Relaxed structures: Fm-3m NaI(100) on F-43m InP(110)

6 cells of NaI(100) on 5 of InP(110), with [01-3] along [1-11]; the film is strained by +3.1% and −2.8% in the plane and +0.2% along its normal. The learned potential PET-MAD placed the film on the substrate, for up to three pairs of terminations. DFT then relaxed up to 6 Å on each side of the interface, with the rest of the substrate held and the rest of the film rigid, and the same atoms of each slab alone.

The interface (36 I, 55 In, 36 Na and 55 P atoms), relaxed in r2SCAN+rVV10:
182
Lattice="-8.3241 5.886 0 -4.162 -11.772 0 0 0 53.76" pbc="T T F"
P -6.245 -7.537 6.709
P -10.407 -1.651 6.709
P -6.245 -1.651 6.709
P -2.083 -1.651 6.709
P -6.245 4.235 6.709
In -8.327 -6.304 7.37
In -4.165 -6.304 7.37
In -8.327 -0.418 7.37
In -4.165 -0.418 7.37
In -8.327 5.468 7.37
In -6.24 -8.842 8.93
In -10.403 -2.956 8.93
In -6.24 -2.956 8.93
In -2.079 -2.956 8.93
In -6.24 2.93 8.93
P -4.16 -10.306 9.03
P -8.322 -4.42 9.03
P -4.16 -4.42 9.03
P -8.322 1.466 9.03
P -4.16 1.466 9.03
P -6.242 -7.389 11.063
In -8.322 -5.907 11.123
In -4.16 -5.907 11.123
P -10.404 -1.503 11.063
P -6.242 -1.503 11.063
P -2.08 -1.503 11.063
In -8.322 -0.021 11.123
In -4.16 -0.021 11.123
P -6.242 4.383 11.063
In -8.322 5.865 11.123
P -4.162 -10.3 13.17
In -6.243 -8.829 13.17
P -8.324 -4.414 13.17
P -4.162 -4.415 13.17
In -10.405 -2.943 13.17
In -6.243 -2.943 13.17
In -2.081 -2.943 13.17
P -8.324 1.471 13.17
P -4.162 1.471 13.17
In -6.243 2.943 13.17
P -6.243 -7.357 15.251
In -8.324 -5.886 15.251
In -4.162 -5.886 15.251
P -10.405 -1.472 15.251
P -6.243 -1.472 15.251
P -2.081 -1.472 15.251
In -8.324 0 15.251
In -4.162 0 15.251
In 0 0 15.251
P -6.243 4.414 15.251
P -4.162 -10.3 17.332
In -6.243 -8.829 17.332
P -8.324 -4.414 17.332
P -4.162 -4.415 17.332
In -10.405 -2.943 17.332
In -6.243 -2.943 17.332
In -2.081 -2.943 17.332
P -8.324 1.471 17.332
P -4.162 1.471 17.332
In -6.243 2.943 17.332
P -6.243 -7.357 19.413
In -8.324 -5.886 19.413
In -4.162 -5.886 19.413
P -10.405 -1.472 19.413
P -6.243 -1.472 19.413
P -2.081 -1.472 19.413
In -8.324 0 19.413
In -4.162 0 19.413
In 0 0 19.413
P -6.243 4.414 19.413
P -4.162 -10.3 21.494
In -6.243 -8.829 21.494
P -8.324 -4.414 21.494
P -4.162 -4.415 21.494
In -10.405 -2.943 21.494
In -6.243 -2.943 21.494
In -2.081 -2.943 21.494
P -8.324 1.471 21.494
P -4.162 1.471 21.494
In -6.243 2.943 21.494
In -4.168 -0.039 23.523
P -10.407 -7.351 23.567
P -6.231 -7.344 23.573
In -8.32 -5.882 23.554
In -4.149 -5.866 23.589
P -10.41 -1.492 23.598
P -6.248 -1.51 23.598
P -2.086 -1.509 23.601
In -8.328 -0.026 23.553
In -0.015 -0.013 23.552
P -4.182 1.536 25.541
P -4.163 -10.27 25.618
P -8.334 1.458 25.631
In -6.249 -8.814 25.662
P -8.307 -4.401 25.662
P -4.159 -4.429 25.734
In -10.395 -2.93 25.73
In -6.299 2.966 25.67
In -6.218 -2.914 25.756
In -2.065 -2.935 25.751
In -4.105 -0.283 27.231
In -8.397 -6.326 27.273
In -8.306 5.666 27.447
In -4.19 -6.293 27.477
In -8.32 -0.201 27.535
P -6.316 -7.586 27.903
P -10.364 -1.632 27.912
P -2.081 -1.581 27.914
P -6.17 -1.524 27.906
P -6.305 4.2 27.884
Na -4.381 -2.765 29.97
I -11.819 -4.502 30.131
I -8.825 1.362 30.137
Na -6.264 -9.02 30.567
I -4.67 -5.794 30.834
Na -10.281 -1.577 30.808
Na -8.187 4.33 30.834
I -3.134 -0.223 31.177
Na -6.069 0.56 31.181
I -9.172 -8.125 31.286
Na -7.787 -5.417 31.268
I -7.347 -2.44 31.297
I -10.345 -1.354 34.137
I -8.259 4.538 34.127
I -6.053 -9.104 34.169
Na -5.034 -6.159 34.219
Na -3.047 -0.285 34.249
I -8.252 -5.255 34.346
Na -11.387 -4.301 34.26
I -4.036 -3.247 34.297
Na -7.142 -2.325 34.321
I -6.252 0.665 34.315
Na -9.36 1.609 34.274
Na -5.07 3.555 34.315
Na -6.154 -9.163 37.46
I -5.114 -6.22 37.46
Na -8.236 -5.239 37.46
I -11.357 -4.258 37.46
Na -4.074 -3.277 37.46
I -7.195 -2.296 37.46
Na -10.316 -1.315 37.46
I -3.033 -0.334 37.46
Na -6.154 0.647 37.46
I -9.276 1.628 37.46
I -5.114 3.59 37.46
Na -8.236 4.571 37.46
I -6.154 -9.163 40.658
Na -5.114 -6.22 40.658
I -8.236 -5.239 40.658
Na -11.357 -4.258 40.658
I -4.074 -3.277 40.658
Na -7.195 -2.296 40.658
I -10.316 -1.315 40.658
Na -3.033 -0.334 40.658
I -6.154 0.647 40.658
Na -9.276 1.628 40.658
Na -5.114 3.59 40.658
I -8.236 4.571 40.658
I -5.109 -6.221 43.814
I -11.352 -4.259 43.814
I -7.19 -2.297 43.814
I -3.028 -0.335 43.814
I -9.271 1.627 43.814
I -5.109 3.589 43.814
Na -6.137 -9.162 43.882
Na -8.218 -5.238 43.882
Na -4.056 -3.276 43.882
Na -10.299 -1.314 43.882
Na -6.137 0.648 43.882
Na -8.218 4.572 43.882
Na -5.101 -6.219 46.914
Na -11.344 -4.257 46.914
Na -7.182 -2.295 46.914
Na -3.02 -0.333 46.914
Na -9.263 1.629 46.914
Na -5.101 3.591 46.914
I -6.143 -9.164 47.096
I -8.224 -5.24 47.096
I -4.062 -3.278 47.096
I -10.305 -1.316 47.096
I -6.143 0.646 47.096
I -8.224 4.57 47.096

The strained slab of Fm-3m NaI(100) alone (36 I and 36 Na atoms), relaxed in r2SCAN+rVV10:
72
Lattice="-8.3241 5.886 0 -4.162 -11.772 0 0 0 30.24" pbc="T T F"
I -5.119 -6.22 7.086
I -11.362 -4.263 7.094
I -7.189 -2.299 7.098
I -3.034 -0.338 7.098
I -9.272 1.621 7.091
I -5.111 3.59 7.095
Na -6.158 -9.161 7.268
Na -8.243 -5.232 7.269
Na -4.07 -3.284 7.271
Na -10.326 -1.314 7.27
Na -6.152 0.65 7.269
Na -8.237 4.566 7.271
Na -5.122 -6.224 10.288
Na -11.355 -4.261 10.295
Na -7.199 -2.301 10.284
Na -3.035 -0.338 10.294
Na -9.267 1.623 10.294
Na -5.115 3.586 10.291
I -6.161 -9.163 10.364
I -8.245 -5.241 10.364
I -4.082 -3.282 10.37
I -10.322 -1.315 10.363
I -6.159 0.644 10.366
I -8.243 4.57 10.366
Na -6.166 -9.165 13.518
I -5.126 -6.221 13.518
Na -8.247 -5.24 13.518
I -11.369 -4.26 13.518
Na -4.085 -3.279 13.518
I -7.207 -2.297 13.518
Na -10.328 -1.316 13.518
I -3.045 -0.335 13.518
Na -6.166 0.646 13.518
I -9.288 1.627 13.518
I -5.126 3.588 13.518
Na -8.247 4.569 13.518
I -6.166 -9.165 16.717
Na -5.126 -6.221 16.717
I -8.247 -5.24 16.717
Na -11.369 -4.26 16.717
I -4.085 -3.279 16.717
Na -7.207 -2.297 16.717
I -10.328 -1.316 16.717
Na -3.045 -0.335 16.717
I -6.166 0.646 16.717
Na -9.288 1.627 16.717
Na -5.126 3.588 16.717
I -8.247 4.569 16.717
Na -6.148 -9.164 19.94
I -5.12 -6.222 19.873
Na -8.229 -5.239 19.94
I -11.363 -4.26 19.873
Na -4.067 -3.277 19.94
I -7.201 -2.298 19.873
Na -10.31 -1.315 19.94
I -3.039 -0.336 19.873
Na -6.148 0.647 19.94
I -9.282 1.626 19.873
I -5.12 3.588 19.873
Na -8.229 4.571 19.94
Na -5.113 -6.221 22.972
Na -11.356 -4.259 22.972
Na -7.194 -2.297 22.972
Na -3.032 -0.335 22.972
Na -9.275 1.628 22.972
Na -5.113 3.59 22.972
I -6.155 -9.166 23.154
I -8.236 -5.242 23.154
I -4.074 -3.28 23.154
I -10.317 -1.318 23.154
I -6.155 0.644 23.154
I -8.236 4.568 23.154
